Relaxed crystal structures

Hf8C4N3 (C2/m), relaxed in r2SCAN+rVV10:
{"group": "C2/m", "cell": {"a": 9.138, "b": 9.158, "c": 6.465, "beta": 134.86}, "sites": [["Hf", "4g", 0, 0.2446, 0], ["Hf", "4h", 0, 0.2521, 0.5], ["Hf", "4i", 0.2443, 0, 0.4878], ["Hf", "4i", 0.2457, 0, -0.0002], ["C", "2a", 0, 0, 0], ["C", "2d", 0, 0.5, 0.5], ["C", "4e", 0.25, 0.25, 0], ["N", "2c", 0, 0, 0.5], ["N", "4f", 0.25, 0.25, 0.5]]}

Hf2CO2 (P-3m1), relaxed in r2SCAN+rVV10:
{"group": "P-3m1", "cell": {"a": 3.379, "c": 5.853}, "sites": [["Hf", "2d", "1/3", "2/3", 0.2326], ["O", "2d", "1/3", "2/3", 0.6293], ["C", "1a", 0, 0, 0]]}

Hf6C5Sb2 (R-3m), relaxed in r2SCAN+rVV10:
{"group": "R-3m", "cell": {"a": 3.296, "c": 65.075}, "sites": [["C", "3a", 0, 0, 0], ["Hf", "6c", 0, 0, 0.3131], ["C", "6c", 0, 0, 0.3744], ["Hf", "6c", 0, 0, 0.0606], ["C", "6c", 0, 0, 0.2507], ["Hf", "6c", 0, 0, 0.4339], ["Sb", "6c", 0, 0, 0.1374]]}

Hf6Sn2C5 (R-3m), relaxed in r2SCAN+rVV10:
{"group": "R-3m", "cell": {"a": 3.303, "c": 61.175}, "sites": [["C", "3a", 0, 0, 0], ["Hf", "6c", 0, 0, 0.3119], ["C", "6c", 0, 0, 0.377], ["Hf", "6c", 0, 0, 0.0642], ["C", "6c", 0, 0, 0.2455], ["Hf", "6c", 0, 0, 0.44], ["Sn", "6c", 0, 0, 0.1456]]}

Hf8Tl2C7 (R-3m), relaxed in r2SCAN+rVV10:
{"group": "R-3m", "cell": {"a": 3.302, "c": 77.941}, "sites": [["C", "3a", 0, 0, 0], ["Hf", "6c", 0, 0, 0.3503], ["C", "6c", 0, 0, 0.2992], ["Hf", "6c", 0, 0, 0.0508], ["C", "6c", 0, 0, 0.4018], ["Hf", "6c", 0, 0, 0.2489], ["C", "6c", 0, 0, 0.1033], ["Hf", "6c", 0, 0, 0.4508], ["Tl", "6c", 0, 0, 0.1836]]}

Hf9C8O2 (R-3m), relaxed in r2SCAN+rVV10:
{"group": "R-3m", "cell": {"a": 3.291, "c": 74.358}, "sites": [["Hf", "3a", 0, 0, 0], ["C", "6c", 0, 0, 0.3513], ["Hf", "6c", 0, 0, 0.2975], ["C", "6c", 0, 0, 0.0538], ["Hf", "6c", 0, 0, 0.405], ["C", "6c", 0, 0, 0.2436], ["Hf", "6c", 0, 0, 0.1077], ["C", "6c", 0, 0, 0.459], ["Hf", "6c", 0, 0, 0.1892], ["O", "6c", 0, 0, 0.1557]]}

Hf9C8O2 (R-3m), relaxed in PBEsol:
{"group": "R-3m", "cell": {"a": 3.272, "c": 74.358}, "sites": [["Hf", "3a", 0, 0, 0], ["C", "6c", 0, 0, 0.3512], ["Hf", "6c", 0, 0, 0.2977], ["C", "6c", 0, 0, 0.0536], ["Hf", "6c", 0, 0, 0.4047], ["C", "6c", 0, 0, 0.244], ["Hf", "6c", 0, 0, 0.1071], ["C", "6c", 0, 0, 0.4584], ["Hf", "6c", 0, 0, 0.1899], ["O", "6c", 0, 0, 0.1553]]}

Na2Hf8C7O2 (R-3m), relaxed in r2SCAN+rVV10:
{"group": "R-3m", "cell": {"a": 3.265, "c": 82.192}, "sites": [["C", "3a", 0, 0, 0], ["Hf", "6c", 0, 0, 0.3495], ["C", "6c", 0, 0, 0.3007], ["Hf", "6c", 0, 0, 0.0486], ["C", "6c", 0, 0, 0.3986], ["Hf", "6c", 0, 0, 0.2526], ["C", "6c", 0, 0, 0.0983], ["Hf", "6c", 0, 0, 0.4463], ["O", "6c", 0, 0, 0.2054], ["Na", "6c", 0, 0, 0.1472]]}

Hf6C5As2 (P-3m1), relaxed in r2SCAN+rVV10:
{"group": "P-3m1", "cell": {"a": 3.329, "c": 19.038}, "sites": [["C", "1a", 0, 0, 0], ["Hf", "2d", "1/3", "2/3", 0.0687], ["C", "2d", "2/3", "1/3", 0.1401], ["Hf", "2c", 0, 0, 0.206], ["C", "2d", "1/3", "2/3", 0.2812], ["Hf", "2d", "2/3", "1/3", 0.3425], ["As", "2c", 0, 0, 0.4405]]}

Hf7Nb2C8As2 (P-3m1), relaxed in r2SCAN+rVV10:
{"group": "P-3m1", "cell": {"a": 3.287, "c": 27.002}, "sites": [["Hf", "1a", 0, 0, 0], ["C", "2d", "1/3", "2/3", 0.0494], ["Hf", "2d", "2/3", "1/3", 0.0988], ["C", "2c", 0, 0, 0.1483], ["Hf", "2d", "1/3", "2/3", 0.1974], ["C", "2d", "2/3", "1/3", 0.2472], ["Hf", "2c", 0, 0, 0.2954], ["C", "2d", "1/3", "2/3", 0.3468], ["Nb", "2d", "2/3", "1/3", 0.3894], ["As", "2c", 0, 0, 0.4554]]}

Hf19C16As4 (P-3m1), relaxed in r2SCAN+rVV10:
{"group": "P-3m1", "cell": {"a": 3.326, "c": 55.407}, "sites": [["Hf", "1a", 0, 0, 0], ["C", "2d", "1/3", "2/3", 0.0241], ["Hf", "2d", "2/3", "1/3", 0.0468], ["C", "2c", 0, 0, 0.0727], ["Hf", "2d", "1/3", "2/3", 0.0936], ["As", "2d", "2/3", "1/3", 0.1281], ["Hf", "2d", "1/3", "2/3", 0.1627], ["C", "2c", 0, 0, 0.1836], ["Hf", "2d", "2/3", "1/3", 0.2096], ["C", "2d", "1/3", "2/3", 0.2321], ["Hf", "2c", 0, 0, 0.2567], ["C", "2d", "2/3", "1/3", 0.2802], ["Hf", "2d", "1/3", "2/3", 0.304], ["C", "2c", 0, 0, 0.3282], ["Hf", "2d", "2/3", "1/3", 0.3515], ["C", "2d", "1/3", "2/3", 0.3763], ["Hf", "2c", 0, 0, 0.3988], ["C", "2d", "2/3", "1/3", 0.4247], ["Hf", "2d", "1/3", "2/3", 0.4458], ["As", "2c", 0, 0, 0.4795]]}

Hf6C5As2 (R-3m), relaxed in r2SCAN+rVV10:
{"group": "R-3m", "cell": {"a": 3.27, "c": 62.145}, "sites": [["C", "3a", 0, 0, 0], ["Hf", "6c", 0, 0, 0.312], ["C", "6c", 0, 0, 0.3765], ["Hf", "6c", 0, 0, 0.0638], ["C", "6c", 0, 0, 0.2465], ["Hf", "6c", 0, 0, 0.4395], ["As", "6c", 0, 0, 0.1402]]}

Hf15Ti4C16As4 (P-3m1), relaxed in r2SCAN+rVV10:
{"group": "P-3m1", "cell": {"a": 3.286, "c": 54.712}, "sites": [["Hf", "1a", 0, 0, 0], ["C", "2d", "1/3", "2/3", 0.0246], ["Hf", "2d", "2/3", "1/3", 0.0479], ["C", "2c", 0, 0, 0.074], ["Ti", "2d", "1/3", "2/3", 0.0931], ["As", "2d", "2/3", "1/3", 0.1258], ["Ti", "2d", "1/3", "2/3", 0.1584], ["C", "2c", 0, 0, 0.1777], ["Hf", "2d", "2/3", "1/3", 0.2038], ["C", "2d", "1/3", "2/3", 0.2271], ["Hf", "2c", 0, 0, 0.252], ["C", "2d", "2/3", "1/3", 0.2761], ["Hf", "2d", "1/3", "2/3", 0.3003], ["C", "2c", 0, 0, 0.3249], ["Hf", "2d", "2/3", "1/3", 0.3487], ["C", "2d", "1/3", "2/3", 0.3738], ["Hf", "2c", 0, 0, 0.3969], ["C", "2d", "2/3", "1/3", 0.4232], ["Hf", "2d", "1/3", "2/3", 0.4448], ["As", "2c", 0, 0, 0.4792]]}

Hf15Ti4C16As4 (R-3m), relaxed in r2SCAN+rVV10:
{"group": "R-3m", "cell": {"a": 3.267, "c": 169.287}, "sites": [["Hf", "3a", 0, 0, 0], ["C", "6c", 0, 0, 0.3413], ["Hf", "6c", 0, 0, 0.6822], ["C", "6c", 0, 0, 0.024], ["Ti", "6c", 0, 0, 0.3635], ["As", "6c", 0, 0, 0.7075], ["Ti", "6c", 0, 0, 0.3848], ["C", "6c", 0, 0, 0.0577], ["Hf", "6c", 0, 0, 0.7328], ["C", "6c", 0, 0, 0.407], ["Hf", "6c", 0, 0, 0.0818], ["C", "6c", 0, 0, 0.7562], ["Hf", "6c", 0, 0, 0.4308], ["C", "6c", 0, 0, 0.1054], ["Hf", "6c", 0, 0, 0.7798], ["C", "6c", 0, 0, 0.4546], ["Hf", "6c", 0, 0, 0.1288], ["C", "6c", 0, 0, 0.8039], ["Hf", "6c", 0, 0, 0.4777], ["As", "6c", 0, 0, 0.1569]]}

Hf15Ti4C16As4 (P63mc), relaxed in r2SCAN+rVV10:
{"group": "P6_3mc", "cell": {"a": 6.547, "c": 28.205}, "sites": [["Hf", "2a", 0, 0, 0], ["Hf", "6c", 0.5002, 0.4998, -0.0008], ["C", "2b", "2/3", "1/3", 0.0482], ["C", "6c", 0.1656, 0.8344, 0.0465], ["C", "2b", "1/3", "2/3", 0.9517], ["C", "6c", 0.8328, 0.1672, 0.9514], ["Hf", "2b", "1/3", "2/3", 0.091], ["Hf", "6c", 0.8313, 0.1687, 0.094], ["Hf", "2b", "2/3", "1/3", 0.9059], ["Hf", "6c", 0.1671, 0.8329, 0.906], ["C", "2a", 0, 0, 0.1433], ["C", "6c", 0.4904, 0.5096, 0.1418], ["C", "2a", 0, 0, 0.8562], ["C", "6c", 0.4979, 0.5021, 0.855], ["Ti", "6c", 0.1719, 0.8281, 0.1785], ["Ti", "2b", "1/3", "2/3", 0.8158], ["Hf", "6c", 0.8348, 0.1652, 0.8133], ["As", "2b", "1/3", "2/3", 0.2433], ["As", "6c", 0.8229, 0.1771, 0.2451]]}
